Relaxed point defects in Y4ZrNi25 (Cmmm)

Each is one defect in a periodic cell, named by the atoms that it adds and removes. Nearby atoms may have rearranged, and its site needn't be the most stable one. Unless it was free, the lattice is the bulk crystal's, which may come from another functional.

One Y vacancy (Ni100Y15Zr4, net moment 38.6 μB), relaxed in r2SCAN:
119
Lattice="-4.8121 0 -7.8261 4.8121 0 -7.8261 -2.4061 -20.8586 27.3913" pbc="T T T"
Ni -1.186 -2.009 -9.782
Ni 1.185 -2.008 -9.782
Ni 0 -2.68 -7.826
Ni -2.406 -1.317 -7.826
Ni 2.406 -1.317 -7.826
Ni -1.201 -6.232 -5.869
Ni 0 -4.125 -5.866
Ni -3.627 -2.009 -5.87
Ni -1.185 -2.008 -5.87
Ni 1.186 -2.009 -5.87
Ni 3.626 -2.009 -5.87
Ni -2.406 -6.91 -3.913
Ni 0.006 -5.544 -3.913
Y -2.406 -4.125 -3.913
Y 2.406 -4.126 -3.913
Ni -4.813 -2.676 -3.913
Ni 0.001 -2.676 -3.913
Ni -2.406 -1.316 -3.913
Ni 2.406 -1.316 -3.913
Ni -2.406 -8.35 -1.985
Ni -3.611 -6.232 -1.957
Ni -1.201 -6.231 -1.958
Ni 1.204 -6.232 -1.953
Ni -4.812 -4.125 -1.96
Ni 0 -4.125 -1.96
Ni -1.186 -2.009 -1.956
Ni 1.186 -2.009 -1.956
Ni -1.199 -10.422 -1.926
Ni -2.406 -9.745 0.035
Y 0 -8.336 0
Ni -2.406 -6.944 -0.011
Ni 2.406 -6.944 0.011
Ni -4.812 -5.524 0
Ni 0 -5.526 0
Y -2.406 -4.128 -0.001
Y 2.406 -4.128 0.001
Ni 0 -2.682 0
Ni -3.621 -10.447 2.002
Ni -1.191 -10.448 2.002
Ni -2.406 -8.331 1.96
Ni 2.406 -8.35 1.985
Ni -3.608 -6.232 1.953
Ni -1.204 -6.232 1.953
Ni 1.201 -6.231 1.958
Ni 0 -4.125 1.96
Y -2.406 -12.531 3.913
Ni 0.195 -11.253 3.914
Ni 2.406 -9.956 3.913
Ni -2.406 -9.704 3.913
Y -4.838 -8.374 3.913
Y 0.026 -8.374 3.913
Ni -2.406 -6.937 3.913
Ni -0.006 -5.544 3.913
Ni -1.192 -14.621 5.825
Ni -3.621 -10.448 5.824
Ni -1.191 -10.447 5.824
Ni -0.015 -12.534 5.901
Ni 1.2 -10.422 5.9
Ni -2.406 -8.331 5.866
Ni -1.204 -6.232 5.873
Ni -2.406 -15.323 7.792
Ni 0 -13.949 7.826
Y -2.406 -12.532 7.847
Y 2.406 -12.532 7.805
Ni -4.812 -11.121 7.826
Ni 0 -11.118 7.826
Ni -2.406 -9.745 7.791
Y 0 -8.334 7.826
Ni -2.406 -16.716 9.809
Ni -3.613 -14.645 9.754
Ni -1.2 -14.645 9.754
Ni 1.192 -14.621 9.827
Ni -4.827 -12.534 9.753
Ni 0.015 -12.534 9.751
Ni -3.613 -10.422 9.752
Ni -1.2 -10.422 9.752
Zr -2.406 -20.854 11.739
Ni -2.406 -18.191 11.739
Y -4.788 -16.694 11.739
Y -0.024 -16.694 11.739
Ni 2.406 -15.361 11.739
Ni -2.406 -15.124 11.739
Ni -4.623 -13.815 11.74
Ni -0.189 -13.815 11.738
Ni -0.195 -11.253 11.739
Ni -3.593 -18.839 13.695
Ni -1.219 -18.84 13.695
Ni -2.406 -16.716 13.669
Ni 2.406 -16.733 13.691
Ni -3.612 -14.645 13.725
Ni -1.2 -14.645 13.725
Ni 1.192 -14.62 13.651
Ni 0.014 -12.534 13.725
Zr -2.406 -20.85 15.65
Ni -2.406 -18.16 15.643
Ni -4.812 -19.535 15.652
Ni 0 -19.534 15.652
Ni 2.406 -18.16 15.662
Y -4.812 -16.731 15.652
Y 0 -16.73 15.652
Ni -2.406 -15.323 15.686
Ni 0 -13.946 15.652
Ni -4.812 -20.853 17.611
Ni 0 -20.853 17.611
Ni -6.031 -18.839 17.61
Ni -3.591 -18.839 17.605
Ni -1.221 -18.839 17.605
Ni 1.219 -18.84 17.61
Ni -2.406 -16.733 17.613
Ni -1.192 -14.62 17.653
Zr -2.406 -20.852 19.565
Ni -4.806 -19.521 19.565
Ni -0.006 -19.521 19.565
Ni -2.406 -18.166 19.565
Ni -4.812 -20.853 21.519
Ni 0 -20.853 21.519
Ni -3.591 -18.839 21.525
Ni -1.221 -18.839 21.525
Zr -2.406 -20.85 23.481

One Zr vacancy (Ni100Y16Zr3, net moment 38.3 μB), relaxed in r2SCAN:
119
Lattice="-4.8121 0 -7.8261 4.8121 0 -7.8261 -2.4061 -20.8586 27.3913" pbc="T T T"
Zr 0 0 -11.679
Ni -1.191 -2.013 -9.76
Ni 1.191 -2.014 -9.76
Ni -2.363 0 -9.792
Ni 2.364 0 -9.79
Ni 0 -2.695 -7.826
Ni -2.483 -1.279 -7.826
Ni 2.483 -1.279 -7.826
Zr 0 0 -7.826
Ni -1.203 -6.216 -5.867
Ni 0 -4.121 -5.871
Ni -1.191 -2.014 -5.892
Ni 1.191 -2.013 -5.892
Ni 3.614 -2.025 -5.85
Ni -2.364 0 -5.862
Ni 2.363 0 -5.86
Ni -3.614 -2.025 -5.85
Zr 0 0 -3.973
Ni -2.406 -6.92 -3.913
Ni 0 -5.507 -3.904
Y -2.406 -4.114 -3.913
Y 2.406 -4.114 -3.913
Ni -4.812 -2.671 -3.898
Ni 0 -2.671 -3.928
Ni -2.406 -1.315 -3.913
Ni 2.406 -1.316 -3.913
Ni -2.406 -8.323 -1.955
Ni -3.61 -6.216 -1.959
Ni -1.205 -6.217 -1.957
Ni 1.204 -6.217 -1.957
Ni -4.812 -4.121 -1.955
Ni -1.198 -2.025 -1.976
Ni 1.198 -2.025 -1.976
Ni 0 -4.105 -1.93
Ni -2.407 -9.731 0
Y 0 -8.327 0
Ni -2.409 -6.912 0
Ni 2.409 -6.912 0
Ni -4.812 -5.512 0
Ni 0 -5.542 0
Y -2.384 -4.099 0
Y 2.384 -4.099 0
Ni 0 -2.527 0
Ni 0 -4.105 1.93
Ni -1.204 -10.43 1.956
Ni -2.406 -8.323 1.955
Ni 2.406 -8.323 1.955
Ni -3.61 -6.217 1.959
Ni -1.204 -6.217 1.957
Ni 1.205 -6.217 1.957
Y -2.406 -12.535 3.913
Ni -0.001 -11.128 3.913
Ni -2.406 -9.729 3.913
Ni 2.406 -9.727 3.913
Y -4.812 -8.321 3.913
Y 0 -8.321 3.913
Ni -2.406 -6.921 3.913
Ni 0 -5.507 3.904
Ni -1.204 -14.642 5.872
Ni 0 -12.535 5.868
Ni -3.609 -10.43 5.87
Ni -1.203 -10.429 5.87
Ni 1.202 -10.429 5.869
Ni -2.406 -8.323 5.871
Ni -1.203 -6.217 5.867
Ni -2.406 -15.352 7.835
Ni 0 -13.938 7.826
Y -2.406 -12.537 7.827
Y 2.406 -12.537 7.826
Ni -4.812 -11.132 7.826
Ni 0 -11.13 7.826
Ni -2.405 -9.731 7.826
Y 0 -8.323 7.826
Ni -2.406 -16.753 9.809
Ni -3.611 -14.641 9.782
Ni -1.202 -14.641 9.782
Ni 1.204 -14.642 9.78
Ni -4.812 -12.536 9.784
Ni 0 -12.535 9.784
Ni -3.609 -10.429 9.783
Ni -1.202 -10.429 9.783
Ni 1.203 -10.429 9.783
Ni -2.406 -18.332 11.739
Y -4.79 -16.759 11.739
Y -0.022 -16.759 11.739
Ni -2.406 -15.316 11.739
Ni 2.406 -15.346 11.739
Ni -4.815 -13.947 11.739
Ni 0.003 -13.947 11.739
Y -2.406 -12.531 11.739
Ni 0.001 -11.128 11.739
Ni -3.604 -18.834 13.715
Ni -1.208 -18.834 13.715
Ni -2.406 -16.753 13.669
Ni 2.406 -16.737 13.694
Ni -3.61 -14.641 13.696
Ni -1.201 -14.641 13.696
Ni 1.204 -14.642 13.698
Ni 0 -12.536 13.694
Ni -1.203 -10.429 13.696
Ni 2.406 -18.187 15.637
Ni -2.406 -15.352 15.643
Ni -4.812 -19.542 15.652
Ni 0 -19.544 15.652
Ni -2.406 -18.187 15.667
Y -4.812 -16.744 15.652
Y 0 -16.745 15.652
Ni 0 -13.939 15.652
Ni -6.02 -18.834 17.589
Ni -3.597 -18.845 17.631
Ni -1.215 -18.845 17.631
Ni 1.208 -18.834 17.589
Ni -2.406 -16.737 17.611
Ni -1.204 -14.642 17.606
Ni -4.89 -19.579 19.565
Ni 0.077 -19.579 19.566
Ni -2.406 -18.164 19.565
Ni -3.597 -18.845 21.499
Ni -1.215 -18.845 21.5

One Ni vacancy (Ni99Y16Zr4, net moment 36 μB), relaxed in r2SCAN:
119
Lattice="-4.8121 0 -7.8261 4.8121 0 -7.8261 -2.4061 -20.8586 27.3913" pbc="T T T"
Zr -0.001 0.001 -11.74
Ni -1.186 -2.013 -9.781
Ni 1.184 -2.013 -9.783
Ni -2.407 -0.001 -9.783
Ni 2.407 0 -9.781
Ni 0 -2.687 -7.826
Ni -2.406 -1.322 -7.825
Ni 2.406 -1.322 -7.827
Zr 0 -0.001 -7.826
Ni -1.201 -6.229 -5.87
Ni 0.003 -4.128 -5.864
Ni -3.627 -2.014 -5.869
Ni -1.184 -2.013 -5.869
Ni 1.186 -2.013 -5.871
Ni 3.626 -2.014 -5.871
Ni -2.407 0 -5.871
Ni 2.407 -0.001 -5.87
Ni -2.406 -6.868 -3.913
Ni 0.002 -5.553 -3.913
Y -2.406 -4.11 -3.913
Y 2.406 -4.142 -3.913
Ni -4.818 -2.68 -3.913
Ni 0.006 -2.68 -3.913
Ni -2.406 -1.317 -3.913
Ni 2.406 -1.327 -3.913
Zr 0.001 0.001 -3.912
Ni -2.406 -8.337 -1.97
Ni -3.611 -6.229 -1.957
Ni -1.201 -6.229 -1.956
Ni 1.203 -6.236 -1.957
Ni -4.815 -4.128 -1.962
Ni 0.003 -4.128 -1.962
Ni -1.185 -2.014 -1.957
Ni 1.186 -2.014 -1.955
Ni -2.406 -9.73 -0.022
Y 0 -8.322 0
Ni -2.406 -6.938 -0.009
Ni 2.406 -6.938 0.009
Ni -4.812 -5.521 0
Ni 0 -5.522 0
Y -2.406 -4.128 0.002
Y 2.406 -4.128 -0.002
Ni 0 -2.687 0
Zr 0 -0.001 0
Ni -3.608 -10.423 1.957
Ni -1.204 -10.423 1.957
Ni 1.211 -10.423 1.968
Ni -2.406 -8.334 1.951
Ni 2.406 -8.337 1.97
Ni -3.609 -6.236 1.957
Ni -1.203 -6.236 1.957
Ni 1.201 -6.229 1.956
Ni -0.003 -4.128 1.962
Y -2.406 -12.549 3.913
Ni -0.051 -11.154 3.913
Ni -2.406 -9.705 3.913
Y -4.914 -8.392 3.913
Y 0.102 -8.392 3.913
Ni -2.406 -6.978 3.913
Ni -0.002 -5.553 3.913
Ni -1.2 -14.633 5.864
Ni 0.004 -12.526 5.877
Ni -3.608 -10.423 5.869
Ni -1.204 -10.423 5.869
Ni 1.211 -10.423 5.858
Ni 3.601 -10.423 5.858
Ni -2.406 -8.334 5.875
Ni -1.204 -6.236 5.869
Ni -2.406 -15.332 7.822
Ni 0 -13.939 7.826
Y -2.406 -12.531 7.821
Y 2.406 -12.531 7.831
Ni -4.812 -11.109 7.826
Ni 0 -11.109 7.826
Ni -2.406 -9.73 7.848
Y 0 -8.322 7.826
Ni -2.406 -16.728 9.79
Ni -3.606 -14.624 9.779
Ni -1.207 -14.624 9.78
Ni 1.2 -14.633 9.789
Ni -4.808 -12.526 9.775
Ni -0.004 -12.526 9.775
Ni -1.211 -10.423 9.794
Ni -2.406 -18.181 11.739
Y -4.805 -16.728 11.739
Y -0.007 -16.728 11.739
Ni -2.406 -15.283 11.739
Ni 2.406 -15.346 11.739
Ni -4.782 -13.917 11.739
Ni -0.03 -13.917 11.739
Y -2.406 -12.4 11.739
Ni 0.051 -11.154 11.739
Ni -3.592 -18.846 13.695
Ni -1.22 -18.846 13.695
Ni -2.406 -16.728 13.688
Ni 2.406 -16.736 13.696
Ni -3.606 -14.624 13.699
Ni -1.207 -14.624 13.699
Ni 1.201 -14.633 13.69
Ni -0.004 -12.526 13.703
Ni -2.406 -18.175 15.649
Ni -4.812 -19.539 15.652
Ni 0 -19.538 15.652
Ni 2.406 -18.175 15.655
Y -4.812 -16.736 15.652
Y 0 -16.735 15.652
Ni -2.406 -15.332 15.657
Ni 0 -13.938 15.652
Ni -6.032 -18.846 17.609
Ni -3.591 -18.848 17.608
Ni -1.221 -18.848 17.608
Ni 1.22 -18.846 17.609
Ni -2.406 -16.736 17.608
Ni -1.201 -14.633 17.615
Ni -4.811 -19.536 19.565
Ni -0.001 -19.536 19.566
Ni -2.406 -18.175 19.565
Ni -3.591 -18.848 21.522
Ni -1.221 -18.848 21.523
